Relaxed structures: Sc3W on amorphous ZrO2

The learned potential PET-MAD made the oxide and the electrode by melting and quenching. DFT then relaxed the atoms toward forces of 0.1 eV/Å.

A periodic stack of oxide and electrode (O84Sc40W13Zr42), relaxed in r2SCAN:
179
Lattice="10.5 0 0 0 10.5 0 0 0 25.0401" pbc="T T T"
Zr 4.484 9.599 0.033
Zr 3.494 2.707 0.244
Zr 1.175 6.549 0.284
Zr 9.455 9.674 0.789
Zr 10.236 2.705 0.855
O 8.123 7.953 0.912
O 3.501 0.617 1.003
O 0.735 4.632 1.008
O 0.417 8.207 1.234
Zr 6.957 1.395 1.264
O 5.323 2.975 1.348
O 0.342 0.722 1.386
O 8.107 3.182 1.558
O 5.266 8.534 1.638
O 4.973 5.826 1.781
Zr 6.86 4.795 1.921
O 7.862 10.22 1.918
O 2.708 2.834 2.147
O 2.25 6.402 2.17
Zr 2.058 0.475 2.507
O 2.73 9.044 2.488
Zr 7.216 8.24 2.817
O 0.069 3.032 2.873
Zr 4.011 7.421 2.893
Zr 1.444 4.601 3.031
O 7.825 6.144 2.958
O 6.032 1.282 3.157
Zr 4.534 2.768 3.336
Zr 0.979 8.003 3.32
O 9.299 8.392 3.422
O 0.183 6.092 3.684
O 6.131 4.114 3.786
O 0.768 10.072 3.849
O 3.189 1.203 4.099
O 3.332 4.415 4.092
O 8.789 1.132 4.158
O 5.524 7.588 4.169
O 7.259 9.554 4.466
O 2.656 7.464 4.578
Zr 9.527 2.948 4.66
Zr 8.992 6.715 4.868
Zr 9.436 9.841 4.938
Zr 6.773 0.934 5.055
O 0.92 3.933 5.168
O 5.103 2.355 5.414
O 8.734 4.728 5.428
O 0.247 8.142 5.5
O 7.691 2.601 5.817
Zr 6.471 4.225 5.849
Zr 6.369 8.243 5.941
Zr 3.651 0.762 6.011
Zr 2.794 4.148 6.017
O 5.358 10.204 6.095
Zr 2.045 7.814 6.479
O 6.675 6.158 6.624
O 8.288 0.131 6.66
O 2.566 9.797 6.85
Sc 10.428 4.821 6.915
O 2.852 2.362 7.026
O 4.649 4.459 6.958
O 2.006 5.729 7.05
O 4.229 7.721 6.968
Sc 8.62 2.065 7.612
Sc 4.947 6.191 8.048
Sc 1.184 1.872 8.23
Sc 8.944 9.475 8.201
Sc 7.952 6.188 8.331
Sc 4.074 9.255 8.403
Sc 4.519 2.961 8.598
Sc 2.114 5.048 9.14
Sc 6.587 0.597 9.586
W 10.08 4.092 9.662
Sc 0.104 7.044 9.669
W 9.536 1.307 10.146
Sc 7.347 3.562 10.055
Sc 6.442 8.006 10.2
W 3.74 0.979 10.371
Sc 1.351 9.942 10.424
W 5.699 5.546 10.853
W 1.42 2.33 11.014
Sc 3.258 7.325 11.121
Sc 8.9 9.33 11.398
Sc 3.528 4.092 11.704
Sc 8.492 6.112 11.656
W 5.448 2.177 11.774
W 0.937 5.32 11.8
W 9.617 3.329 12.181
W 7.848 1.403 12.298
Sc 5.599 9.848 12.342
W 0.055 0.708 12.893
Sc 3.037 0.768 13.05
Sc 0.474 8.129 13.238
Sc 7.023 4.121 13.337
Sc 5.064 6.538 13.424
Sc 1.477 3.072 13.951
W 2.297 5.969 13.995
W 10.083 5.28 14.107
Sc 5.801 1.51 14.488
W 4.053 3.961 14.524
Sc 8.493 10.046 14.52
Sc 7.867 7.142 14.703
Sc 3.225 8.733 14.657
Sc 9.22 2.423 14.942
Sc 0.897 0.155 15.607
Sc 0.659 7.216 16.193
Sc 5.965 4.421 16.303
Sc 3.737 6.221 16.422
Sc 3.607 1.9 16.552
Sc 1.265 4.222 16.667
Sc 8.823 5.044 16.658
Sc 5.825 9.32 16.776
Sc 7.189 1.859 17.348
Sc 8.898 9.15 17.578
O 2.076 6.032 17.731
O 5.549 0.453 18.022
O 10.414 7.836 18.143
O 6.725 3.706 18.181
O 4.846 5.494 18.174
Sc 10.216 1.535 18.285
O 7.057 8.718 18.492
O 0.656 3.587 18.637
O 8.539 5.815 18.61
Zr 6.595 6.723 18.647
O 3.551 2.404 18.676
Zr 0.317 5.949 18.967
O 8.432 1.962 19.25
Zr 3.923 0.342 19.43
Zr 3.361 6.945 19.352
Zr 0.882 9.201 19.42
O 1.223 0.932 19.549
Zr 5.024 3.806 19.536
O 2.963 9.065 19.48
Zr 7.13 0.185 19.66
Zr 8.345 3.976 19.739
O 9.177 9.833 19.718
Zr 1.986 2.833 20.015
O 3.089 4.815 20.097
O 5.317 7.351 20.098
O 5.785 1.913 20.15
O 6.621 4.911 20.419
O 10.059 5.062 20.663
O 5.366 10.05 20.849
O 3.211 1.287 21.187
O 3.225 7.123 21.517
O 0.535 8.755 21.472
O 8.376 3.473 21.747
O 4.744 3.575 21.728
O 7.593 0.6 21.815
Zr 9.178 9.616 21.829
O 1.658 3.421 21.962
Zr 5.419 8.165 21.96
O 7.504 8.341 22.029
Zr 5.224 1.453 22.136
Zr 3.155 5.08 22.233
O 10.206 0.948 22.366
Zr 6.589 4.526 22.576
O 8.136 5.842 22.614
Zr 10.034 5.026 22.741
O 5.123 5.992 22.677
Zr 1.758 1.329 22.936
Zr 2.091 8.26 22.878
O 4.053 9.29 23.004
Zr 8.544 1.926 23.088
O 1.473 5.963 23.118
O 6.539 2.613 23.367
O 3.798 1.631 23.597
O 1.669 10.032 23.709
O 9.161 9.151 23.88
O 9.665 3.483 23.982
Zr 7.984 7.391 24.041
O 5.883 7.923 24.119
O 3.657 4.568 24.326
O 9.846 6.445 24.284
O 1.518 2.356 24.658
O 6.738 5.373 24.829
Zr 4.827 6.256 24.844
O 3.083 7.487 24.754
O 5.976 0.343 24.857
O 8.753 1.216 25.028

A periodic stack of oxide and electrode (O84Sc40W13Zr42), relaxed in r2SCAN:
179
Lattice="10.5 0 0 0 10.5 0 0 0 25.0548" pbc="T T T"
Zr 7.017 6.086 0.036
O 3.244 9.25 0.057
Zr 7.306 1.501 0.482
Zr 9.562 3.812 0.505
O 3.109 1.821 0.574
Zr 2.17 3.64 0.557
O 0.647 5.26 0.869
O 3.033 6.955 1.234
Zr 9.251 9.397 1.312
O 8.705 5.62 1.635
O 0.163 7.693 1.615
Zr 1.994 8.99 1.61
O 0.455 2.813 1.672
O 7.95 3.249 1.657
O 5.939 5.572 1.816
O 5.789 1.92 1.933
O 8.258 0.639 2.063
O 3.491 3.999 2.077
O 0.453 10.324 2.12
O 8.146 8.475 2.63
O 3.217 0.053 2.656
Zr 3.916 1.997 2.708
Zr 3.929 5.941 2.739
Zr 0.005 6.032 2.825
Zr 7.432 4.794 3.064
Zr 0.403 1.496 3.326
O 5.871 9.998 3.395
Zr 7.046 1.318 3.601
O 2.376 8.377 3.606
O 1.879 5.709 3.663
O 4.891 7.495 3.788
O 2.102 2.391 4.015
O 9.181 2.131 4.056
O 9.268 4.887 4.185
Zr 7.073 8.605 4.248
Zr 4.091 9.458 4.219
O 10.205 7.393 4.268
O 4.979 1.696 4.421
O 7.006 3.293 4.418
O 7.19 6.449 4.438
O 4.354 4.754 4.536
O 7.814 0.027 4.977
O 0.419 0.439 5.147
Zr 1.502 7.548 5.316
Zr 2.117 4.398 5.415
Zr 5.286 6.372 5.698
Zr 8.846 3.088 5.849
Zr 5.298 3.303 5.829
Zr 8.952 6.383 5.787
O 3.141 10.181 5.863
O 8.273 8.322 6.024
O 5.513 8.648 6
O 0.613 5.828 6.111
O 3.173 6.608 6.126
O 0.534 3.192 6.154
Zr 9.414 10.095 6.328
Zr 1.87 1.298 6.361
O 3.258 2.876 6.368
O 0.434 8.65 6.551
O 6.951 3.007 6.992
O 8.931 4.732 7.095
O 8.996 1.542 7.184
O 4.843 4.742 7.416
Sc 6.896 8.28 7.609
Sc 4.211 9.757 7.626
Sc 0.431 4.747 7.897
Sc 6.945 4.926 8.016
Sc 3.548 6.306 8.214
Sc 7.048 1.429 8.299
Sc 3.42 3.323 8.378
Sc 0.923 8.955 8.492
Sc 10.114 1.555 9.019
Sc 9.279 6.926 9.744
Sc 2.398 0.678 9.895
W 3.384 8.494 10.024
Sc 8.354 9.796 10.073
W 1.493 6.848 10.255
Sc 6.259 7.146 10.521
Sc 5.41 10.414 10.729
Sc 1.356 3.725 10.845
Sc 5.348 3.298 10.929
W 7.762 1.791 11.23
Sc 8.73 4.408 11.249
W 0.297 9.228 11.253
Sc 3.627 6.056 11.783
W 10.167 1.395 11.953
W 8.639 8.024 12.23
W 0.463 6.25 12.459
Sc 2.118 1.331 12.89
Sc 2.794 8.743 12.859
W 7.949 0.039 13.157
Sc 6.146 5.212 13.343
W 0.104 3.639 13.424
Sc 5.973 8.435 13.4
Sc 5.342 1.506 13.513
W 8.081 3.005 13.756
Sc 2.959 4.23 14.019
Sc 10.488 9.032 13.95
Sc 9.08 5.962 14.386
W 1.626 6.628 14.641
W 4.106 6.857 14.76
Sc 10.135 1.375 15.114
W 7.206 1.305 15.454
Sc 3.051 1.595 15.793
Sc 8.226 9.191 15.973
Sc 5.361 3.761 16.245
Sc 6.406 6.735 16.226
Sc 5.002 9.639 16.19
Sc 1.746 9.06 16.3
Sc 0.902 3.965 16.435
Sc 8.385 3.862 16.69
Sc 2.88 6.106 17.123
O 3.149 10.435 17.056
Sc 10.159 6.67 17.245
Sc 8.673 1.17 17.915
O 8.546 9.531 17.948
Sc 1.284 1.281 18.138
O 1.819 7.971 18.076
O 4.957 3.67 18.179
O 0.993 5.377 18.214
O 8.517 3.239 18.838
Zr 6.66 9.32 18.86
Zr 10.383 9.202 19.007
Zr 3.315 9.548 18.993
O 3.261 5.301 19.214
Sc 5.224 5.968 19.191
Zr 6.527 2.984 19.331
O 9.91 7.139 19.328
Zr 3.306 3.193 19.379
O 10.247 0.845 19.508
Zr 10.216 4.2 19.549
O 7.255 0.851 19.562
O 2.542 0.967 19.751
Zr 1.766 6.74 19.788
O 6.501 7.505 19.884
O 3.738 7.623 19.951
O 4.869 2.101 20.226
O 5.059 9.825 20.307
O 8.779 9.301 20.487
O 5.757 4.591 20.622
O 1.282 8.712 20.6
O 8.64 5.274 21.049
O 0.873 5.38 20.995
Zr 8.83 0.866 21.133
Zr 8.571 7.363 21.124
Zr 1.357 1.67 21.334
O 10.004 2.88 21.432
O 7.28 2.475 21.465
Zr 5.725 0.872 21.588
O 2.852 3.331 21.553
Zr 4.965 8.063 21.582
O 10.493 0.274 22.17
O 7.452 0.069 22.414
Zr 4.795 4.149 22.432
O 4.392 6.201 22.425
O 6.956 7.789 22.381
Zr 8.283 3.944 22.502
O 9.906 7.739 22.614
O 3.073 8.308 22.649
Zr 1.153 9.151 22.649
Zr 1.611 4.602 22.696
O 2.444 0.499 22.78
O 5.1 9.756 22.844
O 4.923 2.06 23.095
O 6.517 4.69 23.602
O 1.521 6.49 23.629
Zr 6.937 9.211 23.922
O 0.784 3.38 24.052
O 3.288 4.633 24.142
O 8.991 5.317 24.111
Zr 3.887 0.502 24.239
O 8.487 2.643 24.22
Zr 3.528 7.065 24.206
Zr 10.314 6.953 24.619
O 5.586 7.426 24.667
O 0.569 8.954 24.697
O 8.404 10.356 24.792
O 5.852 0.168 25.003
O 8.271 7.787 24.99

A periodic stack of oxide and electrode (O84Sc40W13Zr42), relaxed in r2SCAN:
179
Lattice="10.5 0 0 0 10.5 0 0 0 25.4025" pbc="T T T"
Zr 7.689 2.505 0.012
O 9.506 3.641 0.163
Zr 4.018 4.245 0.208
O 5.68 5.553 0.239
Zr 7.323 9.58 0.226
O 1.564 8.435 0.429
O 8.51 0.8 0.725
O 0.764 1.298 0.865
O 9.315 8.941 0.899
O 8.269 6.033 1.129
O 3.19 0.193 1.32
O 5.864 0.358 1.302
O 3.515 5.719 1.627
O 1.382 3.699 1.741
O 0.274 6.112 1.687
O 7.402 3.356 1.783
Zr 5.319 6.811 1.878
O 4.276 8.454 1.862
O 4.205 3.213 2.035
Zr 9.452 4.379 2.137
O 6.938 8.395 2.055
Zr 2.495 1.974 2.179
Zr 9.895 0.345 2.275
Zr 2.085 9.103 2.28
Zr 8.885 7.515 2.404
O 9.71 2.419 2.905
Zr 5.921 2.544 3.039
Zr 1.943 5.356 2.974
O 0.001 8.805 3.119
Zr 5.241 9.911 3.116
O 1.418 0.469 3.289
O 2.103 7.322 3.348
O 8.464 5.587 3.451
O 4.194 1.181 3.606
O 6.824 0.831 3.674
O 5.471 6.564 3.823
O 0.209 4.593 4.046
O 3.496 9.328 4.205
O 9.36 0.329 4.364
O 2.11 2.698 4.365
O 6.166 3.544 4.582
Zr -0.001 2.518 4.741
O 8.564 7.742 4.683
O 2.796 5.42 4.902
O 6.227 9.22 4.885
Zr 2.611 0.598 5.081
Zr 10.206 8.958 5.191
Zr 9.389 5.726 5.279
Zr 2.716 7.536 5.32
Zr 7.577 0.137 5.461
Zr 6.254 7.274 5.482
O 9.038 3.521 5.835
O 0.502 6.971 5.761
O 1.603 9.33 5.806
O 0.753 1.257 6.154
Zr 3.071 3.788 6.194
O 7.471 5.806 6.264
O 4.448 7.556 6.367
O 3.553 1.694 6.487
Zr 6.842 3.673 6.588
O 6.894 1.526 6.684
O 9.138 9.846 6.669
O 4.912 4.386 6.789
O 1.242 4.02 7.167
Sc 9.763 3.603 7.8
Sc 0.881 6.233 7.756
Sc 0.256 0.104 7.851
Sc 8.001 6.27 8.324
Sc 3.662 0.997 8.387
Sc 4.239 7.947 8.441
Sc 6.929 1.21 8.732
Sc 4.836 4.761 8.758
Sc 1.875 3.449 9.216
W 7.481 3.841 9.516
W 1.97 8.979 9.727
W 10.258 7.441 9.957
Sc 6.694 8.71 10.134
W 9.767 5.034 10.399
W 1.536 0.886 10.498
Sc 9.36 2.071 10.504
Sc 2.172 6.158 10.502
W 4.043 10.112 10.811
Sc 4.583 2.689 10.935
Sc 9.512 9.76 10.868
Sc 6.114 5.759 11.228
W 4.136 7.77 11.674
Sc 6.754 0.672 11.992
W 0.985 3.425 11.955
Sc 8.62 6.987 12.292
Sc 1.506 8.926 12.486
W 2.59 1.676 12.741
Sc 8.09 3.813 12.674
Sc 3.414 4.922 12.855
W 6.212 8.452 12.872
W 10.177 1.754 13.392
Sc 0.574 5.864 13.4
Sc 4.195 10.179 13.74
Sc 8.867 9.44 13.907
Sc 5.107 2.796 14.148
Sc 5.971 6.025 14.302
W 9.586 3.777 14.884
Sc 1.943 3.228 14.974
Sc 3.148 7.49 14.975
W 0.402 8.009 15.045
Sc 1.24 0.114 15.143
Sc 7.74 1.425 15.07
Sc 8.557 6.576 15.586
Sc 6.203 9.095 15.849
Sc 4.145 4.797 16.567
Sc 0.88 5.664 16.603
Sc 4.01 1.365 16.718
Sc 7.2 3.888 16.853
Sc 10.226 2.206 17.021
Sc 9.226 9.386 17.001
Sc 1.588 8.546 17.67
Sc 6.122 6.754 18.105
O 1.347 6.57 18.381
Sc 6.769 0.928 18.487
O 4.606 1.279 18.647
O 4.765 5.071 18.562
O 6.994 3.043 18.793
O 10.135 8.7 18.882
O 2.11 10.146 18.884
O 0.224 2.337 18.966
Zr 4.113 9.644 19.147
Zr 0.231 0.229 19.425
Zr 3.242 6.461 19.384
Zr 4.811 3.145 19.618
O 4.873 7.759 19.657
O 9.748 4.996 19.843
Zr 7.758 4.666 19.903
O 7.18 6.725 19.894
Zr 8.03 8.85 19.94
O 6.274 10.06 19.947
Zr 0.247 6.801 20.098
Zr 0.431 3.386 20.665
O 1.906 7.887 20.751
O 3.194 3.025 20.894
O 1.481 5.244 20.902
O 9.172 10.342 20.855
O 5.75 1.83 21.044
O 6.087 4.366 21.092
O 0.787 1.282 21.238
O 9.335 7.615 21.192
O 3.592 10.367 21.193
O 3.996 5.966 21.335
O 9.109 2.956 21.394
Zr 5.78 6.961 21.553
O 7.095 8.792 21.906
Zr 5.649 10.378 22.075
Zr 2.618 1.454 22.163
Zr 9.129 1.157 22.381
O 4.586 8.424 22.459
Zr 2.553 8.631 22.511
Zr 2.706 4.984 22.602
Zr 5.901 3.035 22.728
O 7.284 6.312 22.703
O 1.49 3.244 22.836
O 7.255 1.411 23.108
Zr 8.793 8.004 23.092
O 4.453 1.462 23.155
O 4.365 4.261 23.504
O 2.442 6.833 23.467
O 0.45 8.394 23.499
O 2.231 10.399 23.621
O 10.356 1.484 23.918
O 7.436 3.874 23.868
O 8.853 9.899 23.867
O 9.602 6.307 24.136
O 5.77 10.051 24.268
Zr 7.573 5.739 24.679
O 7.363 7.819 24.69
O 1.96 4.858 24.791
Zr 0.902 6.742 24.946
Zr 0.306 10.041 24.929
Zr 0.89 2.957 24.978
Zr 4.473 0.815 25.205
O 5.606 2.586 25.18
O 2.926 2.413 25.334

A periodic stack of oxide and electrode (O84Sc40W13Zr42), relaxed in r2SCAN:
179
Lattice="10.5 0 0 0 10.5 0 0 0 25.0201" pbc="T T T"
O 8.503 3.065 0.146
O 2.05 5.963 0.139
Zr 7.012 8.828 0.106
O 7.946 0.089 0.217
Zr 6.7 1.857 0.271
Zr 4.164 5.992 0.374
O 10.342 1.402 0.942
O 0.422 3.876 1.112
O 3.763 7.92 1.165
O 8.217 7.541 1.255
O 10.364 9.29 1.322
O 2.568 10.488 1.418
O 3.494 4.381 1.571
O 5.193 1.606 1.696
O 8.064 4.814 1.87
O 6.038 9.277 1.948
O 5.484 6.286 2.033
O 0.346 6.777 1.965
Zr 1.535 5.135 2.146
Zr 9.257 3.079 2.249
O 7.612 1.894 2.287
Zr 0.919 0.354 2.404
Zr 9.38 8.122 2.749
Zr 4.055 2.741 2.849
Zr 4.724 7.981 3.02
Zr 6.574 0.368 3.237
O 2.259 1.878 3.327
Zr 6.879 5.509 3.313
O 8.364 9.732 3.484
O 10.18 1.693 3.599
O 0.004 4.362 3.588
O 5.364 4.1 3.828
O 3.001 7.314 3.873
O 2.549 4.479 3.953
O 0.478 9.415 3.951
O 8.33 6.836 4.115
O 5.14 1.523 4.324
O 7.954 4.123 4.475
O 5.614 9.362 4.518
O 5.615 6.746 4.555
Zr 1.125 3.031 4.726
O 7.606 1.172 5.027
Zr 9.48 0.149 5.14
Zr 3.938 5.417 5.149
Zr 6.5 2.909 5.331
Zr 1.689 8.177 5.394
Zr 9.185 5.388 5.639
Zr 6.907 8.017 5.703
O 3.079 9.531 6.02
O 0.356 1.527 6.055
O 0.15 6.902 6.053
O 8.514 9.135 6.193
Zr 4.934 0.072 6.327
O 0.217 4.167 6.3
O 5.389 4.538 6.453
O 2.959 6.709 6.452
O 7.663 6.355 6.621
Sc 1.838 0.429 6.996
O 5.679 1.918 6.958
O 5.604 8.527 7.166
Sc 1.475 5.546 7.318
Sc 4.067 3.224 7.507
Sc 9.836 8.393 7.616
Sc 10.191 2.707 7.741
Sc 3.565 8.301 7.948
Sc 6.846 5.089 8.069
Sc 6.977 1.932 8.571
Sc 6.411 9.102 9.041
W 4.08 0.634 9.213
W 1.946 2.342 9.394
W 1.465 10.391 9.658
Sc 1.219 7.642 9.951
W 5.084 3.414 10.096
Sc 10.127 4.806 10.2
Sc 2.8 4.953 10.2
W 8.501 7.123 10.197
W 9.382 9.436 10.382
Sc 5.475 6.473 10.676
Sc 9.845 1.643 10.852
W 7.492 3.791 10.885
W 3.911 9.269 10.867
Sc 6.173 1.007 11.279
Sc 2.977 1.626 11.817
W 1.457 9.632 12.148
Sc 6.868 8.724 12.187
W 7.697 5.877 12.411
Sc 10.259 7.192 12.447
Sc 5.09 4.211 12.693
Sc 2.885 7.226 12.719
Sc 1.9 4.232 13.14
Sc 9.504 3.751 13.183
Sc 9.33 10.125 13.287
Sc 4.349 10.069 13.829
Sc 7.192 1.917 13.858
Sc 5.47 6.945 14.18
Sc 1.083 1.247 14.478
W 1.442 8.834 14.534
Sc 4.058 2.829 15.025
Sc 7.277 4.61 15.036
W 3.228 5.563 15.032
Sc 8.183 7.672 14.973
W 7.141 10.076 15.065
Sc 0.372 6.067 15.241
Sc 9.991 9.696 16.36
Sc 2.94 0.211 16.648
Sc 5.977 1.45 16.808
Sc 9.007 2.557 16.822
Sc 1.756 3.818 16.759
Sc 5.63 8.7 16.811
Sc 5.241 5.421 17.133
Sc 2.685 7.295 17.106
Sc 8.62 6.119 17.559
O 0.054 2.913 18.132
O 7.333 1.924 18.268
O 10.241 9.688 18.44
O 4.529 6.998 18.461
O 2.511 0.549 18.588
O 6.982 5.8 18.668
O 6.012 9.379 18.721
O 4.882 4.078 18.824
Zr 7.982 10.37 18.797
Zr 0.531 1.094 18.902
O 2.256 4.07 18.878
O 1.834 6.623 18.951
Zr 6.972 3.778 19.138
Zr 3.518 2.424 19.35
Zr 0.219 4.62 19.306
O 9.666 6.385 19.32
Zr 0.373 8.034 19.443
Zr 3.999 9.753 19.469
Zr 6.455 7.47 19.745
Zr 3.536 5.571 19.757
O 8.238 8.591 19.847
O 9.28 1.045 20.04
O 2.202 8.994 20.226
O 8.712 3.994 20.345
O 1.637 1.941 20.549
O 4.268 0.923 20.685
O 6.415 2.884 20.943
O 5.421 5.928 20.886
O 7.095 0.118 21.085
O 5.026 8.652 21.096
O 3.553 3.82 21.297
O 0.6 4.984 21.357
O 2.982 6.67 21.44
O 10.497 8.579 21.396
Zr 8.25 1.91 21.604
O 7.777 6.945 21.682
Zr 8.462 9.012 21.894
Zr 9.04 5.269 21.956
Zr 2.052 8.44 22.196
Zr 5.418 0.177 22.405
Zr 2.444 1.773 22.375
Zr 5.343 7.122 22.547
Zr 5.415 3.615 22.597
O 9.091 0.311 22.739
O 9.476 3.181 22.662
Zr 2.176 5.278 22.753
O 3.116 10.226 22.795
O 7.24 4.668 22.886
O 6.624 8.911 23.047
O 0.962 6.853 23.057
O 6.758 1.737 23.192
O 4.316 1.994 23.15
O 4.269 5.271 23.412
O 1.813 3.458 23.507
O 0.894 1.157 23.614
O 3.717 7.829 23.618
O 9.11 8.465 23.976
O 9.441 5.607 24.135
O 1.272 9.009 24.235
Zr 0.015 2.89 24.348
O 6.167 6.755 24.532
Zr 10.023 10.317 24.494
O 5.233 10.28 24.558
O 5.944 3.799 24.934
Zr 7.547 5.126 24.887
Zr 0.159 7.251 24.882
Zr 3.367 9.517 24.904

A periodic stack of oxide and electrode (O84Sc40W13Zr42), relaxed in r2SCAN:
179
Lattice="10.5 0 0 0 10.5 0 0 0 24.2128" pbc="T T T"
Zr 4.574 1.28 -0.002
Zr 4.715 5.734 0.042
Zr 1.729 3.022 0.163
Zr 9.33 0.787 0.279
Zr 1.732 8.504 0.358
Zr 7.096 3.424 0.613
O 2.971 4.645 0.66
Zr 9.406 6.101 0.763
O 0.025 9.714 1.036
O 0.45 4.474 1.103
O 3.057 1.921 1.284
O 5.425 10.147 1.331
O 0.406 1.871 1.395
O 0.551 7.097 1.373
O 3.243 7.117 1.377
O 2.809 9.768 1.423
O 8.011 9.758 1.446
O 5.949 7.546 1.479
O 5.751 2.209 1.728
O 8.304 1.867 1.798
O 8.364 4.688 1.808
O 5.639 4.833 1.752
Zr 1.9 5.641 2.234
O 8.582 7.25 2.362
Zr 4.305 8.645 2.438
Zr 6.815 0.504 2.645
Zr 2.109 0.841 2.789
Zr 9.917 3.239 2.759
Zr 9.527 9.079 2.852
Zr 6.855 6.359 2.997
Zr 5.205 3.487 3.381
O 3.32 4.597 3.468
O 0.203 5.033 3.518
O 3.771 1.914 3.742
O 1.191 2.586 3.724
O 4.933 7.076 3.836
O 5.674 9.569 3.847
O 3.128 9.781 3.808
O 0.542 10.334 3.797
O 2.098 7.017 4.025
O 8.267 10.237 3.972
O 6.729 4.639 4.141
O 6.207 1.696 4.269
O 9.184 2.345 4.438
O 10.152 7.964 4.554
O 7.363 7.145 4.913
Zr 4.408 0.405 5.065
Zr 3.593 6.039 5.101
Zr 2.683 3.06 5.173
Zr 0.308 6.096 5.33
Zr 0.353 1.359 5.388
Zr 1.531 8.911 5.392
O 4.606 4.03 5.52
Zr 7.845 1.109 5.63
Zr 5.84 8.321 5.697
O 1.957 4.915 5.771
O 3.785 9.037 6.046
Zr 6.983 5.229 6.265
O 9.003 5.609 6.291
Sc 8.868 8.074 6.254
O 6.051 10.486 6.31
O 5.136 6.46 6.396
O 3.825 1.704 6.58
O 7.113 2.993 6.554
O 1.332 2.768 6.798
O 1.572 0.091 6.898
O 9.51 1.566 6.996
Sc 5.164 3.052 7.351
Sc 1.747 4.616 7.845
Sc 10.168 10.334 7.926
W 1.03 7.497 7.971
Sc 3.137 9.22 7.994
Sc 2.376 1.636 8.13
Sc 6.907 9.876 8.065
Sc 8.382 2.739 8.178
Sc 9.346 5.821 8.356
Sc 4.517 6.417 8.392
W 7.024 7.295 9.156
W 6.55 4.795 9.527
W 3.836 3.986 9.832
W 9.144 8.487 9.837
W 1.159 8.893 10.016
W 8.01 0.469 10.321
Sc 5.47 1.907 10.398
Sc 2.113 6.387 10.491
Sc 5.577 9.311 10.706
W 8.067 3.111 10.754
Sc 0.451 3.509 10.78
W 2.678 1.987 11.071
Sc 8.608 5.775 11.439
Sc 10.479 0.446 11.516
Sc 5.501 6.46 11.709
Sc 2.983 9.847 11.866
W 7.79 8.551 12.189
Sc 0.134 7.954 12.535
W 6.98 0.618 12.602
Sc 2.938 4.436 12.701
Sc 6.378 3.803 12.885
Sc 9.086 2.606 13.2
W 1.487 2.219 13.301
Sc 4.252 1.612 13.682
Sc 3.123 7.306 13.755
W 7.512 6.69 13.879
Sc 0.032 5.32 14.037
Sc 5.693 9.102 14.213
Sc 8.938 9.921 14.372
Sc 1.499 10.114 14.421
Sc 5.261 5.2 15.325
Sc 6.955 1.547 15.388
Sc 10.435 2.069 15.749
Sc 2.238 4.212 15.877
Sc 8.181 4.666 15.907
Sc 1.182 7.628 16.159
Sc 8.136 7.722 16.52
Sc 3.51 0.174 16.688
O 4.005 4.535 16.843
Sc 4.808 7.687 16.97
O 7.08 1.753 17.474
O 2.677 7.024 17.568
Sc 10.121 10.106 17.646
O 10.217 1.694 17.74
Sc 5.302 2.997 17.705
O 9.963 7.932 17.678
O 1.39 4.424 17.835
O 8.786 4.2 17.916
Sc 6.544 10.253 17.997
O 6.716 8.022 18.091
Zr 10.189 5.741 18.156
O 2.526 0.789 18.296
O 4.281 9.221 18.278
Zr 1.43 2.538 18.744
Zr 3.325 5.422 18.743
Zr 7.05 5.557 18.674
Zr 8.439 2.366 18.959
Zr 2.366 8.582 19.034
O 3.515 3.164 19.058
O 8.443 10.469 19.083
O 6.621 3.597 19.299
O 0.657 9.703 19.467
O 8.754 6.386 19.593
Zr 4.074 0.888 19.768
O 0.845 7.098 19.817
O 10.249 2.97 20.006
Zr 5.589 7.871 19.98
Zr 9.568 8.314 19.962
O 5.902 10.232 20.05
O 3.617 7.235 20.191
O 2.167 4.943 20.401
O 2.038 1.773 20.62
O 6.3 6.031 20.721
O 2.981 9.825 20.678
O 8.004 1.95 20.983
O 4.882 2.277 21.017
O 7.575 8.312 20.991
Zr 7.658 10.483 21.219
Zr 3.126 3.431 21.399
O 8.172 4.424 21.389
Zr 1.028 0.155 21.453
O 9.64 9.86 21.452
Zr 6.164 3.842 21.558
Zr 0.997 6.097 21.703
Zr 8.066 6.443 21.948
Zr 9.715 3.282 22.033
Zr 3.736 8.606 22.342
O 1.204 3.955 22.487
O 4.387 4.664 22.508
O 0.12 1.46 22.857
O 9.813 5.568 22.929
O 2.156 7.106 22.901
O 1.847 9.719 22.943
O 3.101 2.131 23.063
O 4.982 10.067 23.074
O 5.234 7.464 23.157
O 7.739 10.47 23.267
O 5.946 2.5 23.381
O 6.717 5.042 23.529
O 8.716 2.814 23.739
O 8.124 7.435 23.802
Zr 6.61 8.868 24.18
